Relaxed structures from a DFT study of interstitial O near the interface of amorphous SiO2 on amorphous InGaZnO4

They can include metastable forms and reference structures, such as a clean host or a free molecule. Learned potentials proposed many of the starting structures, and made any amorphous part.

A periodic cell (Ga20In20O151Si35Zn20, charge -1, net moment 1 μB), relaxed in r2SCAN:
246
Lattice="11 0 0 0 11 0 0 0 26.3236" pbc="T T T"
O 6.823 4.561 0.03
Si 9.255 10.1 0.143
O 7.571 10.031 0.165
O 4.656 10.378 0.169
O 6.663 1.917 0.442
O 9.738 0.547 0.547
O 4.561 3.77 0.514
Zn 0.463 5.793 0.54
O 1.349 7.544 0.518
Zn 8.774 2.138 0.65
Ga 6.22 0.177 0.749
O 2.046 2.477 0.661
O 1.956 10.409 0.78
In 5.351 5.876 0.916
O 9.559 5.928 1.119
O 6.72 7.454 1.167
O 3.763 7.74 1.22
O 9.858 9.001 1.19
Zn 2.965 3.852 1.869
Ga 0.69 8.692 1.918
In 1.736 0.973 2.129
In 8.62 7.479 2.075
O 1.051 4.755 2.21
O 9.02 3.163 2.259
Zn 4.56 9.265 2.444
O 6.05 10.79 2.526
O 4.29 5.334 2.661
Ga 10.656 3.669 2.884
O 2.184 8.289 3.062
O 0.573 10.32 3.122
O 3.421 10.754 3.146
O 5.987 2.855 3.171
O 10.618 7.465 3.155
O 3.095 2.431 3.274
O 0.458 2.095 3.425
Zn 7.815 2.457 3.558
Zn 3.521 6.944 3.571
In 4.878 1.176 3.76
Ga 5.561 4.529 3.78
O 8.024 8.594 3.822
O 7.047 5.644 3.904
Zn 0.72 6.01 3.885
O 5.006 8.144 4.094
Ga 2.125 9.847 4.139
Zn 7.194 10.303 4.089
O 8.441 0.794 4.39
O 10.31 4.582 4.517
In 10.595 0.613 4.652
Zn 6.706 7.382 4.845
O 2.355 6.15 4.924
In 9.834 8.258 4.92
Ga 2.488 2.243 5.028
O 1.815 0.544 5.319
O 5.684 10.858 5.337
In 8.379 4.984 5.432
O 4.816 4.729 5.459
O 7.279 3.179 5.62
O 4.306 2.093 5.673
O 2.657 9.026 5.715
O 10.734 9.853 5.804
Zn 4.768 9.067 5.877
O 8.544 6.981 6
O 0.15 7.039 6.13
O 1.878 3.578 6.157
Ga 3.148 5.004 6.234
O 10.189 1.892 6.308
Zn 10.904 3.711 6.295
In 8.045 1.364 6.493
Ga 1.868 7.531 6.483
Ga 5.595 3.513 6.704
Ga 4.676 0.737 6.947
O 6.141 7.87 6.857
O 8.194 10.377 7.118
In 1.997 10.499 7.249
O 9.474 4.77 7.316
O 2.993 6.398 7.42
Ga 9.988 6.643 7.548
O 6.094 1.723 7.625
O 4.284 10.044 7.576
O 6.602 4.882 7.674
Ga 7.496 8.786 7.736
Zn 10.053 9.858 7.652
O 2.987 1.23 7.896
O 4.015 3.93 7.855
O 1.579 8.627 8.196
Zn 5.672 6.573 8.342
O 9.204 8.169 8.329
Zn 10.431 1.714 8.36
O 8.538 2.221 8.434
Ga 2.512 2.899 8.39
O 0.343 0.033 8.476
Ga 7.969 3.994 8.6
O 0.672 3.24 8.701
O 0.348 6.164 8.807
In 2.304 6.929 9.382
O 6.834 9.155 9.436
Ga 6.587 1.413 9.476
O 4.375 7.586 9.492
Ga 10.826 4.629 9.629
In 4.72 9.596 9.666
Zn 4.824 4.082 9.787
O 6.596 3.261 9.905
O 8.979 4.801 9.945
Zn 0.956 9.595 9.979
O 5.025 0.596 10.051
O 3.154 2.937 10.204
O 6.346 6.119 10.416
O 3.527 5.499 10.559
O 7.736 0.705 10.743
In 8.366 9.628 10.744
O 2.804 10.07 10.768
O 10.341 10.274 10.845
In 3.223 1.064 11.076
O 1.416 7.93 11.085
Ga 7.979 5.807 11.202
O 0.577 4.906 11.305
Ga 4.817 6.696 11.298
O 9.843 2.451 11.404
Zn 2.4 4.192 11.486
O 9.04 7.237 11.632
In 7.801 2.63 11.745
Ga 10.646 0.832 11.819
O 1.336 1.546 12.009
O 4.776 8.447 12.049
In 0.171 6.851 12.337
O 5.789 2.471 12.377
Zn 10.613 3.787 12.599
O 7.677 4.595 12.56
In 2.723 8.88 12.716
O 7.59 9.455 12.674
O 4.631 5.681 13.058
O 3.674 1.098 13.154
O 9.982 0.008 13.406
O 2.522 4.126 13.43
O 2.236 6.819 13.379
Zn 8.548 7.917 13.457
Ga 5.799 9.181 13.482
Zn 7.98 0.174 13.594
Si 5.199 1.512 13.581
O 10.295 5.449 13.647
O 6.015 0.1 13.677
O 10.432 8.343 13.701
O 1.409 10.086 13.796
In 6.046 4.197 13.888
Si 3.177 5.584 13.87
In 1.953 2.033 14.021
O 8.284 2.063 13.968
O 10.91 2.664 14.147
Si 10.867 9.834 14.163
O 6.76 7.799 14.387
O 4.151 9.209 14.514
O 5.232 2.514 14.823
Si 9.507 2.515 14.958
Si 9.808 5.42 15.189
O 8.72 6.617 15.426
O 9.118 3.994 15.519
O 6.385 5.342 15.501
O 3.466 5.617 15.464
Si 7.078 6.75 15.607
O 10.363 9.992 15.717
O 2.146 2.041 16.003
O 0.088 5.643 16.139
Si 4.12 9.714 16.07
O 9.767 1.525 16.206
O 5.41 10.662 16.293
O 2.794 10.53 16.481
O 7.921 10.783 16.547
Si 9.53 10.996 16.674
Si 3.653 5.128 17.001
O 6.718 7.432 17.027
Si 2.52 1 17.145
O 4.438 3.74 17.062
O 4.291 8.494 17.108
Si 6.533 0.22 17.292
O 6.349 1.819 17.504
O 2.164 4.992 17.645
Si 0.638 5.521 17.641
O 4.531 6.124 17.937
Si 5.33 7.517 17.865
O 3.822 1.421 18.031
Si 4.974 2.555 17.991
O 1.332 0.887 18.23
O 9.98 10.767 18.203
O 0.585 7.015 18.276
O 10.683 4.553 18.52
O 6.459 10.539 18.758
Si 10.981 0.716 19.061
O 10.18 2.097 19.277
O 5.791 8.065 19.328
O 5.253 3.17 19.471
O 2.605 8.066 19.638
Si 1.118 7.425 19.733
Si 10.41 3.596 19.792
Si 5.881 9.589 19.92
O 4.348 9.926 20.337
O 0.147 8.505 20.441
O 0.322 0.104 20.509
O 9.11 4.084 20.641
O 3.097 4.252 20.598
O 1.183 6.115 20.662
O 0.669 3.585 20.803
Si 4.665 3.932 20.754
Si 3.338 8.799 20.892
O 5.362 5.379 21.001
Si 1.71 4.72 21.256
Si 0.627 9.769 21.349
O 6.738 9.761 21.268
O 2.191 9.576 21.723
O 4.053 7.651 21.791
O 4.862 3.011 22.065
Si 8.779 3.997 22.222
Si 5.009 6.413 22.202
O 7.446 3.14 22.481
O 6.433 7.008 22.644
O 10.864 9.833 22.749
O 6.092 0.875 22.799
O 8.882 8.124 22.831
Si 6.801 10.423 22.767
O 1.81 4.943 22.854
O 8.579 5.484 22.854
Si 6.064 2.465 22.99
O 10.053 3.389 23.003
O 8.39 10.702 23.024
Si 7.916 6.905 23.237
O 4.289 5.559 23.399
Si 9.442 9.545 23.413
O 6.183 9.485 23.894
Si 2.886 5.045 24.067
O 5.775 2.88 24.527
Si 10.476 3.39 24.57
O 2.928 3.538 24.683
O 0.639 2.287 24.766
O 7.784 6.911 24.862
O 9.648 9.513 25.005
O 2.881 0.827 25.083
O 10.829 4.875 25.17
O 2.473 6.109 25.24
O 2.884 8.975 25.2
Si 2.153 2.276 25.371
O 9.057 3.119 25.351
In 6.36 8.413 25.598
O 4.644 7.144 25.666
In 8.695 5.222 25.767
Si 3.078 10.424 25.932
Si 5.895 3.229 26.103
Si 2.883 7.551 26.05

A periodic cell (Ga20In20O151Si35Zn20, charge +2), relaxed in r2SCAN:
246
Lattice="11 0 0 0 11 0 0 0 26.3236" pbc="T T T"
O 6.843 4.575 0.014
O 7.564 9.977 0.11
Si 9.242 10.094 0.083
O 4.719 10.316 0.064
O 6.706 1.921 0.404
O 9.697 0.541 0.514
O 1.477 7.503 0.489
Zn 8.826 2.175 0.589
O 4.608 3.746 0.553
Zn 0.413 5.78 0.566
Ga 6.258 0.183 0.684
O 2.118 2.493 0.732
O 2.053 10.381 0.821
In 5.338 5.82 0.908
O 9.494 6.027 0.974
O 6.523 7.546 1.216
O 9.882 9.03 1.173
Ga 0.705 8.759 1.806
Zn 3.05 3.825 1.948
In 8.537 7.517 1.931
In 1.911 0.97 2.174
O 9.118 3.212 2.199
O 1.103 4.746 2.184
O 3.572 8.021 2.216
O 6.171 10.821 2.483
O 4.392 5.285 2.714
Zn 4.946 9.319 2.71
Ga 10.759 3.613 2.877
O 2.361 8.277 2.933
O 10.858 7.46 3.05
O 0.716 10.241 3.148
O 6.072 2.771 3.194
O 3.587 10.752 3.284
O 0.536 2.03 3.391
O 3.202 2.418 3.397
Zn 7.922 2.43 3.435
O 8.149 8.525 3.727
Ga 5.673 4.441 3.8
Zn 0.878 5.964 3.824
O 7.083 5.628 3.945
Zn 3.927 6.824 3.875
Zn 7.483 10.293 3.893
In 5.044 1.14 3.987
Ga 2.24 9.902 4.191
O 8.6 0.828 4.288
O 5.218 8.183 4.375
O 10.44 4.529 4.516
In 10.674 0.614 4.675
In 9.983 8.173 4.793
O 2.48 6.133 4.923
Zn 6.905 7.377 5.001
Ga 2.591 2.195 5.139
O 6.203 10.857 5.285
O 1.802 0.523 5.39
O 4.82 4.573 5.448
In 8.494 4.91 5.36
O 7.33 3.165 5.621
O 2.696 8.991 5.692
O 10.611 9.836 5.772
O 4.281 1.849 5.899
O 8.655 6.93 5.895
Zn 5.079 9.307 6.015
O 0.233 7.003 6.094
O 10.157 1.855 6.347
O 1.916 3.536 6.253
Zn 10.929 3.66 6.34
Ga 3.203 4.957 6.292
In 7.948 1.247 6.386
Ga 1.943 7.5 6.478
Ga 5.696 3.526 6.751
O 6.276 7.935 6.992
O 9.491 4.757 7.309
In 2.055 10.469 7.265
O 3.055 6.382 7.436
Ga 10.037 6.623 7.5
O 8.208 10.515 7.507
Ga 4.541 0.97 7.648
O 6.165 1.834 7.63
Zn 10.077 9.822 7.634
O 4.287 10.142 7.582
O 6.614 4.914 7.714
O 4.036 3.893 7.893
Ga 7.567 8.84 7.938
O 2.782 1.25 8.221
O 1.601 8.623 8.177
O 9.268 8.128 8.304
Zn 10.395 1.663 8.357
Zn 5.705 6.605 8.406
O 8.527 2.216 8.485
Ga 2.432 3.029 8.45
O 0.354 10.992 8.481
Ga 8.005 4.031 8.612
O 0.595 3.25 8.743
O 0.397 6.155 8.768
Ga 6.854 1.454 9.433
In 2.313 6.955 9.387
O 4.375 7.633 9.494
O 6.88 9.079 9.642
O 5.076 0.697 9.707
Ga 10.801 4.679 9.651
Zn 4.879 4.118 9.83
In 4.795 9.604 9.777
O 8.967 4.918 9.941
O 6.659 3.281 9.954
Zn 0.942 9.626 9.959
O 3.171 3.042 10.243
O 6.275 6.085 10.44
O 3.489 5.564 10.571
O 2.847 10.113 10.727
O 10.341 10.333 10.824
O 7.711 0.689 10.899
In 3.151 1.121 10.934
In 8.407 9.571 10.949
O 1.383 8.015 11.069
Ga 7.933 5.863 11.216
O 0.55 4.979 11.319
Ga 4.774 6.734 11.33
O 9.8 2.535 11.395
Zn 2.385 4.269 11.52
O 8.947 7.337 11.665
Ga 10.596 0.906 11.799
In 7.776 2.688 11.823
O 1.289 1.61 11.935
O 4.768 8.512 12.038
In 0.159 6.913 12.35
O 5.739 2.52 12.378
Zn 10.607 3.848 12.61
O 7.623 4.666 12.59
In 2.695 8.958 12.728
O 7.587 9.471 12.879
O 3.614 1.092 13.021
O 4.561 5.723 13.07
O 9.903 0.054 13.352
O 2.443 4.173 13.449
O 2.189 6.878 13.369
Si 5.103 1.517 13.524
Ga 5.738 9.186 13.55
O 10.238 5.509 13.626
Zn 8.514 7.88 13.595
O 5.939 0.128 13.657
Zn 7.911 0.214 13.722
O 10.408 8.405 13.67
O 1.35 10.203 13.734
In 5.96 4.252 13.878
Si 3.105 5.628 13.894
In 1.903 2.019 13.963
O 8.21 2.103 13.993
O 10.849 2.675 14.118
Si 10.818 9.905 14.125
O 6.613 7.718 14.376
O 4.056 9.227 14.504
O 5.073 2.554 14.746
Si 9.459 2.556 14.965
Si 9.758 5.463 15.176
O 8.64 6.659 15.373
O 9.076 4.039 15.5
O 6.362 5.277 15.544
O 3.414 5.652 15.476
Si 6.984 6.722 15.627
O 10.321 10.048 15.67
O 2.142 2.026 15.935
O 0.026 5.698 16.121
Si 4.025 9.697 16.085
O 9.707 1.559 16.199
O 5.348 10.608 16.256
O 7.862 10.788 16.439
O 2.708 10.522 16.499
Si 9.467 0.02 16.643
O 4.379 3.738 17.042
Si 3.57 5.117 17.011
O 6.629 7.409 17.034
Si 2.446 1.012 17.133
O 4.201 8.458 17.087
Si 6.478 0.194 17.235
O 6.277 1.794 17.377
O 2.069 4.945 17.612
Si 0.557 5.518 17.632
Si 4.936 2.536 17.944
Si 5.238 7.503 17.879
O 3.756 1.425 18.006
O 4.438 6.109 17.958
O 1.206 0.985 18.162
O 9.892 10.771 18.166
O 0.548 7.006 18.272
O 10.556 4.554 18.468
O 6.431 10.534 18.709
Si 10.878 0.738 19.03
O 10.016 2.087 19.273
O 5.716 8.082 19.319
O 5.327 3.108 19.411
O 2.575 8.104 19.605
Si 1.122 7.391 19.721
Si 10.3 3.596 19.75
Si 5.837 9.612 19.895
O 4.309 9.968 20.317
O 0.272 0.058 20.428
O 3.087 4.027 20.408
O 0.131 8.419 20.479
O 1.292 6.035 20.574
O 0.622 3.513 20.663
Si 4.666 3.868 20.661
O 9.088 4.16 20.695
O 5.227 5.378 20.866
Si 3.297 8.836 20.866
Si 1.737 4.575 21.079
O 6.699 9.789 21.242
Si 0.576 9.747 21.309
O 2.143 9.596 21.705
O 4.018 7.677 21.758
O 4.915 3.026 22.018
Si 4.972 6.414 22.081
Si 8.787 3.987 22.276
O 6.44 6.96 22.444
O 7.501 3.054 22.512
O 1.883 4.686 22.68
O 10.773 9.853 22.686
Si 6.701 10.377 22.771
O 6.032 0.849 22.859
O 8.865 8.049 22.874
Si 6.071 2.446 22.978
O 10.121 3.427 22.998
O 8.502 5.416 23.073
O 8.276 10.612 23.124
Si 7.81 6.899 23.247
O 4.321 5.567 23.334
Si 9.4 9.498 23.407
O 6.008 9.381 23.817
Si 2.873 5.046 23.887
O 5.757 2.909 24.508
Si 10.53 3.423 24.567
O 2.277 6.321 24.718
O 0.688 2.331 24.832
O 2.921 3.685 24.792
O 7.526 6.952 24.861
O 9.706 9.47 24.991
O 2.937 0.903 25.147
O 2.805 9.074 25.072
O 10.862 4.91 25.178
O 9.087 3.16 25.313
Si 2.202 2.357 25.428
In 8.665 5.268 25.594
In 6.102 8.461 25.609
Si 2.697 7.557 25.681
Si 3.115 10.454 25.901
Si 5.924 3.231 26.077
O 4.279 7.22 26.062

A periodic cell (Ga20In20O151Si35Zn20), relaxed in r2SCAN:
246
Lattice="11 0 0 0 11 0 0 0 26.3236" pbc="T T T"
O 6.816 4.544 0.021
O 7.536 9.973 0.13
Si 9.215 10.084 0.1
O 4.688 10.328 0.082
O 6.664 1.895 0.411
O 9.672 0.542 0.485
O 4.564 3.728 0.52
O 1.436 7.497 0.47
Zn 8.782 2.167 0.631
Zn 0.386 5.788 0.575
Ga 6.233 0.159 0.733
O 2.055 2.505 0.696
O 1.975 10.399 0.776
In 5.335 5.811 0.911
O 9.474 6.031 1.014
O 6.563 7.503 1.202
O 9.858 9.024 1.18
Ga 0.68 8.755 1.829
Zn 2.992 3.856 1.908
In 8.546 7.52 2.037
In 1.813 0.979 2.139
O 3.5 8.051 2.119
O 9.061 3.186 2.242
O 1.059 4.764 2.186
O 6.145 10.814 2.537
O 4.374 5.275 2.685
Zn 4.859 9.315 2.728
Ga 10.705 3.64 2.887
O 2.274 8.324 2.912
O 10.751 7.481 3.087
O 0.652 10.282 3.14
O 6.072 2.836 3.153
O 3.506 10.787 3.176
O 3.135 2.442 3.305
O 0.476 2.049 3.382
Zn 7.896 2.43 3.547
In 4.953 1.208 3.798
Ga 5.68 4.499 3.797
Zn 3.833 6.849 3.768
O 8.101 8.613 3.795
O 7.138 5.641 3.897
Zn 0.802 5.998 3.87
Ga 2.205 9.927 4.163
Zn 7.282 10.311 4.174
O 5.187 8.125 4.327
O 8.509 0.804 4.419
O 10.403 4.562 4.513
In 10.65 0.622 4.683
O 2.443 6.173 4.89
In 9.935 8.247 4.855
Zn 6.87 7.355 4.981
Ga 2.567 2.259 5.072
O 1.864 0.564 5.333
In 8.479 4.947 5.41
O 5.751 10.87 5.358
O 4.884 4.744 5.455
O 7.322 3.182 5.622
O 4.376 2.11 5.693
O 2.71 9.025 5.674
O 10.778 9.845 5.791
O 8.635 6.964 5.932
Zn 4.872 9.057 6.028
O 0.217 7.022 6.088
O 1.938 3.612 6.153
Ga 3.215 5.026 6.249
O 10.248 1.903 6.327
Zn 10.975 3.718 6.351
In 8.101 1.389 6.533
Ga 1.91 7.558 6.49
Ga 5.656 3.545 6.735
Ga 4.726 0.764 6.99
O 6.254 7.869 6.981
O 8.249 10.402 7.149
O 9.531 4.782 7.309
In 2.058 10.509 7.271
O 3.044 6.43 7.408
Ga 10.047 6.646 7.521
Zn 10.116 9.855 7.645
O 4.316 10.069 7.616
O 6.147 1.741 7.657
O 6.659 4.89 7.697
Ga 7.568 8.834 7.839
O 3.023 1.267 7.872
O 4.06 3.957 7.86
O 1.609 8.635 8.164
O 9.276 8.164 8.306
Zn 10.48 1.716 8.397
Ga 2.556 2.93 8.405
Zn 5.765 6.588 8.437
O 0.397 0.037 8.479
O 8.6 2.244 8.459
Ga 8.004 3.999 8.638
O 0.71 3.266 8.689
O 0.406 6.167 8.777
In 2.336 6.947 9.382
Ga 6.6 1.422 9.523
O 4.393 7.608 9.514
O 6.886 9.178 9.521
Ga 10.853 4.656 9.626
In 4.759 9.601 9.749
Zn 4.857 4.101 9.821
O 6.627 3.273 9.928
O 9.008 4.863 9.942
Zn 0.968 9.619 9.997
O 5.022 0.617 10.053
O 3.182 2.954 10.209
O 6.344 6.123 10.435
O 3.539 5.51 10.562
O 7.738 0.717 10.791
O 2.809 10.089 10.775
O 10.354 10.318 10.836
In 8.393 9.644 10.86
In 3.215 1.084 11.089
O 1.417 7.947 11.071
Ga 7.988 5.828 11.22
O 0.59 4.934 11.302
Ga 4.812 6.708 11.329
O 9.837 2.49 11.398
Zn 2.407 4.206 11.49
O 9.016 7.283 11.646
Ga 10.638 0.872 11.824
In 7.8 2.637 11.796
O 1.327 1.595 12.002
O 4.782 8.476 12.049
In 0.167 6.875 12.333
O 5.766 2.483 12.383
Zn 10.628 3.808 12.598
O 7.654 4.617 12.569
In 2.712 8.899 12.726
O 7.593 9.463 12.771
O 4.609 5.7 13.071
O 3.649 1.104 13.159
O 9.96 0.032 13.391
O 2.5 4.138 13.432
O 2.217 6.834 13.378
Zn 8.536 7.898 13.518
Ga 5.775 9.192 13.519
Si 5.171 1.524 13.588
O 10.256 5.471 13.621
O 5.982 0.112 13.689
Zn 7.953 0.18 13.687
O 10.431 8.364 13.685
O 1.392 10.129 13.769
In 6.016 4.206 13.895
Si 3.15 5.596 13.881
In 1.934 2.042 14.031
O 8.258 2.078 13.975
O 10.887 2.68 14.15
Si 10.854 9.859 14.14
O 6.688 7.773 14.395
O 4.095 9.208 14.507
O 5.19 2.529 14.826
Si 9.485 2.533 14.961
Si 9.771 5.434 15.165
O 8.677 6.635 15.397
O 9.087 4.011 15.509
O 6.365 5.315 15.526
O 3.433 5.611 15.473
Si 7.027 6.739 15.617
O 10.35 10.004 15.692
O 2.107 2.029 16.012
O 0.054 5.654 16.106
Si 4.056 9.691 16.073
O 9.726 1.53 16.201
O 5.369 10.608 16.282
O 2.739 10.515 16.5
O 7.888 10.757 16.48
Si 9.495 10.991 16.644
Si 3.597 5.104 17.009
O 6.667 7.414 17.039
O 4.388 3.721 17.077
O 4.225 8.455 17.09
Si 2.47 0.991 17.16
Si 6.505 0.18 17.254
O 6.319 1.779 17.427
O 2.097 4.962 17.631
Si 0.574 5.502 17.616
O 4.47 6.102 17.95
Si 5.268 7.495 17.864
O 3.792 1.395 18.028
Si 4.96 2.514 17.955
O 1.269 0.912 18.241
O 9.926 10.744 18.171
O 0.525 6.994 18.255
O 10.582 4.535 18.466
O 6.447 10.516 18.732
Si 10.902 0.704 19.045
O 10.048 2.064 19.259
O 5.723 8.06 19.323
O 5.334 3.087 19.432
O 2.555 8.1 19.584
Si 10.313 3.574 19.739
Si 1.104 7.382 19.698
Si 5.837 9.587 19.898
O 4.305 9.944 20.313
O 3.085 4.029 20.418
O 0.225 0.041 20.474
O 0.117 8.403 20.473
O 1.281 6.027 20.551
O 0.621 3.505 20.676
Si 4.662 3.85 20.669
O 9.083 4.119 20.67
Si 3.285 8.816 20.848
O 5.239 5.354 20.878
Si 1.731 4.578 21.078
Si 0.56 9.72 21.323
O 6.683 9.757 21.257
O 3.992 7.647 21.736
O 2.134 9.576 21.694
O 4.888 3.001 22.028
Si 4.959 6.398 22.08
Si 8.764 3.97 22.251
O 7.475 3.038 22.483
O 6.413 6.97 22.452
O 1.861 4.718 22.674
O 10.781 9.794 22.716
Si 6.703 10.359 22.779
O 6.027 0.828 22.853
O 8.842 8.034 22.872
Si 6.056 2.426 22.977
O 10.081 3.413 23.001
O 8.477 5.408 23.004
O 8.285 10.604 23.098
Si 7.793 6.876 23.238
O 4.306 5.552 23.328
Si 9.386 9.474 23.416
O 6.032 9.373 23.845
Si 2.856 5.044 23.889
O 5.755 2.888 24.504
Si 10.487 3.418 24.573
O 2.276 6.308 24.738
O 0.656 2.326 24.795
O 2.899 3.661 24.754
O 7.519 6.908 24.85
O 9.657 9.447 25.003
O 2.913 0.896 25.129
O 2.81 9.06 25.083
O 10.823 4.907 25.178
O 9.056 3.148 25.335
Si 2.167 2.345 25.403
In 6.112 8.439 25.635
In 8.643 5.26 25.656
Si 2.696 7.547 25.71
Si 3.087 10.451 25.909
O 4.292 7.197 26.039
Si 5.892 3.206 26.081

A periodic cell (Ga20In20O151Si35Zn20, charge +1, net moment 1 μB), relaxed in r2SCAN:
246
Lattice="11 0 0 0 11 0 0 0 26.3236" pbc="T T T"
O 6.849 4.566 0.02
O 7.55 9.949 0.091
Si 9.232 10.075 0.085
O 6.68 1.904 0.414
O 9.662 0.531 0.49
O 1.493 7.48 0.496
Zn 8.802 2.166 0.627
O 4.609 3.759 0.563
Zn 0.413 5.745 0.584
Ga 6.246 0.163 0.701
O 2.162 2.482 0.715
O 2.011 10.406 0.75
In 5.355 5.803 0.908
O 9.485 6.031 0.941
O 9.891 9.025 1.183
O 6.498 7.601 1.286
O 3.643 8.496 1.848
Ga 0.725 8.725 1.809
In 8.589 7.499 1.95
Zn 3.01 3.844 1.969
In 1.954 0.956 2.161
O 9.054 3.219 2.219
O 1.062 4.697 2.181
O 6.202 10.719 2.474
Zn 5.519 8.876 2.59
O 4.364 5.37 2.705
O 2.724 8.165 2.752
Ga 10.726 3.538 2.869
O 10.934 7.419 3.045
O 0.816 10.104 3.148
O 6.013 2.742 3.179
O 3.533 10.831 3.222
O 0.451 1.906 3.273
O 3.146 2.493 3.425
Zn 7.877 2.443 3.5
O 8.161 8.508 3.708
Ga 5.622 4.427 3.781
O 7.079 5.566 3.918
Zn 0.819 5.86 3.898
In 5.048 1.057 3.965
Zn 3.861 6.844 3.985
Zn 7.522 10.293 3.955
O 8.609 0.829 4.309
O 5.254 8.081 4.343
Ga 2.301 9.992 4.254
O 10.44 4.447 4.516
In 10.681 0.606 4.705
In 10.011 8.156 4.782
O 2.439 6.07 4.935
Zn 6.914 7.294 5.041
Ga 2.643 2.204 5.178
O 6.173 10.795 5.272
O 1.821 0.529 5.405
O 4.807 4.563 5.441
In 8.492 4.867 5.361
O 7.331 3.121 5.582
O 2.755 8.933 5.631
O 10.662 9.808 5.755
O 4.33 1.839 5.888
O 8.68 6.892 5.85
Zn 5.081 9.27 6.01
O 0.241 6.961 6.065
O 1.918 3.523 6.278
Ga 3.205 4.941 6.328
In 7.999 1.255 6.434
O 10.185 1.828 6.364
Zn 10.936 3.624 6.409
Ga 1.934 7.5 6.499
Ga 5.687 3.491 6.736
O 6.281 7.91 6.994
O 9.492 4.735 7.292
In 2.061 10.45 7.301
O 3.086 6.39 7.43
O 8.249 10.457 7.429
Ga 10.05 6.587 7.487
O 6.176 1.808 7.625
Zn 10.113 9.773 7.64
O 4.268 10.12 7.586
Ga 4.548 0.944 7.665
O 6.629 4.893 7.66
O 4.038 3.879 7.895
Ga 7.575 8.822 7.938
O 1.586 8.578 8.112
O 2.78 1.258 8.169
O 9.27 8.084 8.272
Zn 10.399 1.621 8.416
Zn 5.703 6.591 8.414
O 8.527 2.206 8.476
Ga 2.426 3.016 8.466
O 0.368 10.956 8.487
Ga 7.99 4.019 8.621
O 0.584 3.236 8.747
O 0.421 6.113 8.739
Ga 6.824 1.469 9.446
In 2.308 6.965 9.393
O 4.366 7.638 9.502
O 6.884 9.108 9.629
O 5.042 0.708 9.691
Ga 10.799 4.669 9.665
In 4.794 9.607 9.801
O 6.646 3.301 9.934
Zn 4.862 4.104 9.862
O 8.965 4.932 9.918
Zn 0.929 9.678 10.041
O 3.149 3.033 10.25
O 6.283 6.101 10.427
O 3.495 5.555 10.571
O 2.848 10.129 10.747
O 7.671 0.703 10.881
O 10.309 10.377 10.862
In 3.153 1.133 11.005
In 8.374 9.647 10.974
O 1.383 8.012 11.064
Ga 7.935 5.854 11.222
O 0.545 4.99 11.324
Ga 4.778 6.733 11.333
O 9.766 2.548 11.412
Zn 2.371 4.274 11.531
O 8.954 7.322 11.667
Ga 10.572 0.934 11.852
In 7.736 2.655 11.85
O 1.275 1.631 11.965
O 4.771 8.52 12.034
O 5.691 2.519 12.345
In 0.138 6.929 12.346
Zn 10.565 3.867 12.614
O 7.605 4.655 12.585
In 2.696 8.948 12.743
O 7.585 9.486 12.889
O 3.593 1.116 13.077
O 4.565 5.737 13.076
O 9.911 0.08 13.416
O 2.185 6.884 13.376
Si 5.101 1.548 13.543
O 2.45 4.186 13.459
Ga 5.75 9.208 13.545
O 10.223 5.527 13.638
Zn 8.507 7.886 13.578
O 5.922 0.145 13.65
O 10.405 8.413 13.686
O 1.357 10.189 13.744
Zn 7.897 0.208 13.817
In 5.953 4.235 13.905
Si 3.109 5.641 13.897
In 1.892 2.056 14
O 8.202 2.119 14.017
O 10.843 2.707 14.134
Si 10.825 9.909 14.142
O 6.6 7.739 14.394
O 4.057 9.226 14.506
O 5.096 2.548 14.786
Si 9.455 2.574 14.976
Si 9.744 5.48 15.184
O 8.631 6.672 15.396
O 9.075 4.053 15.528
O 3.407 5.664 15.485
O 6.35 5.295 15.554
Si 6.974 6.737 15.627
O 10.353 10.047 15.704
O 2.078 2.045 15.978
O 0.02 5.716 16.127
Si 4.024 9.711 16.075
O 9.713 1.573 16.212
O 5.353 10.615 16.25
O 7.872 10.8 16.417
O 2.712 10.539 16.496
Si 9.482 0.032 16.643
Si 3.566 5.129 17.015
O 6.627 7.421 17.045
Si 2.435 1.021 17.143
O 4.369 3.752 17.065
O 4.197 8.482 17.096
Si 6.486 0.203 17.217
O 6.287 1.799 17.386
O 2.065 4.958 17.624
Si 0.555 5.533 17.63
Si 4.936 2.536 17.936
Si 5.233 7.516 17.874
O 3.759 1.426 18.009
O 4.424 6.129 17.966
O 1.223 0.952 18.215
O 9.873 10.791 18.18
O 0.554 7.021 18.275
O 10.552 4.58 18.484
O 6.446 10.531 18.689
Si 10.871 0.741 19.047
O 10.022 2.103 19.287
O 5.707 8.088 19.325
O 5.334 3.095 19.414
O 2.587 8.134 19.6
Si 1.144 7.403 19.715
Si 10.297 3.614 19.756
Si 5.852 9.621 19.879
O 4.334 9.988 20.335
O 3.085 3.994 20.414
O 0.222 0.059 20.461
O 0.147 8.415 20.489
O 1.338 6.047 20.565
O 0.613 3.535 20.676
Si 4.667 3.855 20.654
O 9.089 4.177 20.716
O 5.206 5.376 20.853
Si 3.311 8.858 20.864
Si 1.747 4.58 21.075
O 6.737 9.807 21.213
Si 0.578 9.747 21.318
O 2.152 9.622 21.697
O 4.018 7.687 21.756
O 4.925 3.028 22.023
Si 4.965 6.415 22.066
Si 8.793 3.988 22.293
O 6.444 6.938 22.426
O 7.506 3.056 22.523
O 1.885 4.697 22.676
O 10.792 9.813 22.71
Si 6.724 10.379 22.745
O 6.053 0.848 22.86
O 8.858 8.03 22.894
Si 6.077 2.446 22.984
O 10.122 3.423 23.016
O 8.495 5.408 23.12
O 8.296 10.601 23.124
O 4.324 5.572 23.327
Si 7.789 6.895 23.266
Si 9.408 9.477 23.418
O 6.018 9.36 23.759
Si 2.88 5.041 23.881
O 5.76 2.908 24.515
Si 10.533 3.403 24.586
O 2.285 6.308 24.725
O 0.699 2.318 24.833
O 2.936 3.674 24.772
O 7.479 6.949 24.879
O 9.703 9.435 25.002
O 2.953 0.898 25.102
O 2.821 9.052 25.055
O 10.868 4.892 25.189
O 9.092 3.136 25.332
Si 2.22 2.345 25.415
In 8.667 5.245 25.572
In 6.071 8.489 25.572
Si 2.708 7.546 25.68
Si 3.112 10.451 25.871
Si 5.917 3.22 26.089
O 4.301 7.195 26.05
O 4.733 10.316 26.313
